Relaxed surfaces of TaCo2B2 (C2/m)

Miller indices refer to the conventional cell with roughly a = 8.3 Å, b = 3.1 Å, c = 8.3 Å, beta = 113.2°. A slab's termination, or an adsorbate's site, needn't be the most stable one. Unless it was free, the lattice is the bulk crystal's, which may come from another functional.

A (31-1) slab (20 B, 20 Co and 10 Ta atoms, net moment 16.1 μB), relaxed in r2SCAN with the first 12 atoms held:
50
Lattice="6.2851 0 0 -1.7571 7.4341 0 0 0 24.1259" pbc="T T F"
B 4.56 5.062 10.448
B 5.469 2.693 11.602
Co 3.749 6.576 11.828
B 1.639 6.701 11.804
Ta 1.519 2.735 11.873
Co 1.572 0.214 12.063
Co 3.836 3.931 12.063
B -0.251 1.162 12.322
Co 3.923 1.287 12.298
Ta -0.132 5.128 12.253
B 2.204 5.17 12.524
B 3.112 2.8 13.678
B 3.758 2.658 7.489
B -0.172 6.567 7.716
B 4.24 1.014 7.816
Ta -0.257 2.508 7.764
Co 1.904 6.362 7.94
Co 2.049 3.674 8.009
B 0.43 4.933 7.994
Co 6.051 0.036 8.105
Ta 4.391 4.923 8.103
Co 2.216 1.049 8.234
B 1.488 2.519 9.545
Ta 3.835 2.639 9.821
Co -0.134 6.428 9.798
B 4.03 6.607 9.821
Co 3.99 0.135 9.94
Co -0.079 3.811 9.885
Ta 2.173 5.022 10.159
B 2.144 1.044 10.286
Co 0.008 1.214 10.288
Co 1.379 6.648 13.838
B -0.757 6.818 13.839
Ta 5.499 2.84 13.967
Co 5.44 0.293 14.186
Co 1.466 4.052 14.24
B 3.643 1.255 14.305
Co 1.522 1.434 14.328
Ta 3.837 5.223 14.305
B -0.101 5.344 14.58
Co -0.829 6.814 15.892
Co 3.379 0.393 16.021
Ta 3.281 2.94 16.023
B 0.958 2.93 16.132
Co -0.662 4.189 16.117
Co 5.769 1.501 16.185
B 3.432 6.849 16.31
B 1.559 1.296 16.41
Ta 1.644 5.355 16.362
B 3.915 5.205 16.637

A (001) slab (8 B, 8 Co and 4 Ta atoms, net moment 6.9 μB), relaxed in r2SCAN with the first 7 atoms held:
20
Lattice="3.1422 0 0 -1.5711 4.1577 0 0 0 28.3085" pbc="T T F"
Co 1.571 1.641 12.221
B 0 0.955 13.434
Ta 0 3.362 13.407
Co 1.571 1.51 14.874
B 0 0.101 15
Co 0 3.283 15.934
B 1.571 2.307 16.867
B 1.571 0.984 7.721
Co 0 2.23 7.686
Co 1.571 4.1 8.42
B 0 3.192 9.462
Co 1.571 1.747 9.647
B 0 2.334 11.018
Ta 1.571 4.082 11.016
Co 0 0.903 16.995
B 1.571 1.498 18.487
Ta 0 3.209 18.451
Co 0 0.788 19.694
B 1.571 0.008 20.66
Ta 1.571 2.553 20.774

A (311) slab (24 B, 24 Co and 12 Ta atoms, net moment 17.6 μB), relaxed in r2SCAN with the first 20 atoms held:
60
Lattice="6.2851 0 0 -0.1849 8.7026 0 0 0 24.5746" pbc="T T F"
Ta 1.625 0.045 10.997
Co 1.567 4.309 11.096
B 3.961 0.21 11.215
B 3.677 4.21 11.176
Co 5.501 3.254 11.401
Co 5.408 7.605 11.401
B 1.039 2.297 11.625
B 0.756 6.297 11.586
Co 3.15 2.198 11.706
Ta 3.092 6.462 11.805
Ta 5.554 1.129 12.77
B 1.321 5.295 12.95
Co 5.495 5.393 12.869
B 1.604 1.295 12.989
Co 3.144 4.338 13.174
Co 3.052 8.689 13.174
B 4.968 3.381 13.398
B 4.684 7.381 13.359
Co 0.793 3.283 13.479
Ta 0.735 7.547 13.578
Ta 6.008 6.585 7.507
B 1.802 1.855 7.593
B 2.026 6.666 7.633
Co 6.207 2.054 7.78
Co 3.661 1.331 7.97
B 5.444 4.233 7.954
Co 3.693 5.468 8.01
B 5.668 0.146 8.08
Ta 1.442 4.298 8.171
Co 1.312 8.651 8.257
Ta 3.714 7.72 9.085
B 6.016 3.177 9.386
Co 3.965 3.255 9.371
B 6.072 7.827 9.442
Co 1.601 2.192 9.637
Co 1.461 6.469 9.632
B 3.414 1.253 9.913
B 3.056 5.153 9.852
Co 5.507 1.071 9.981
Ta 5.419 5.404 10.031
Ta 3.226 2.187 14.543
Co 3.139 6.521 14.594
B 5.589 2.438 14.723
B 5.231 6.339 14.661
Co 0.899 1.122 14.942
Co 0.759 5.4 14.938
B 2.388 8.467 15.133
Co 4.68 4.336 15.203
B 2.629 4.415 15.188
Ta 4.746 8.574 15.489
Co 0.864 7.643 16.317
Ta 0.918 3.293 16.404
B 2.977 7.446 16.495
Co 4.952 2.123 16.564
B 3.201 3.358 16.621
Co 4.984 6.261 16.605
Co 2.438 5.538 16.794
B 0.334 0.925 16.942
B 0.558 5.736 16.982
Ta 2.637 1.007 17.067

A (20-1) slab (12 B, 12 Co and 6 Ta atoms, net moment 10.7 μB), relaxed in r2SCAN with the first 10 atoms held:
30
Lattice="3.1422 0 0 1.5711 7.4756 0 0 0 26.6225" pbc="T T F"
B 1.571 3.67 11.579
Co 1.571 0.129 11.939
Co 3.142 4.954 12.119
Co 3.142 2.304 12.299
B 1.571 6.239 12.659
B 3.142 0.419 13.324
Ta 1.571 3.979 13.967
Co 1.571 1.46 14.184
Ta 3.142 6.417 14.4
B 3.142 2.501 15.043
B 3.142 2.72 7.663
Co 1.571 4.402 7.89
Co 1.571 7.12 7.916
Co 1.571 1.902 8.373
B 3.142 5.738 8.435
B 3.142 7.452 9.126
Ta 3.142 3.541 9.818
Co 3.142 0.943 10.114
Ta 1.571 5.934 10.258
B 1.571 2.029 10.85
B 3.142 4.164 15.735
Co 3.142 0.607 16.041
Co 1.571 5.445 16.25
Co 1.571 2.777 16.412
B 3.142 6.679 16.812
B 1.571 0.868 17.414
Ta 3.142 4.502 18.122
Co 3.142 1.877 18.267
Ta 1.571 6.892 18.484
B 1.571 2.996 18.618
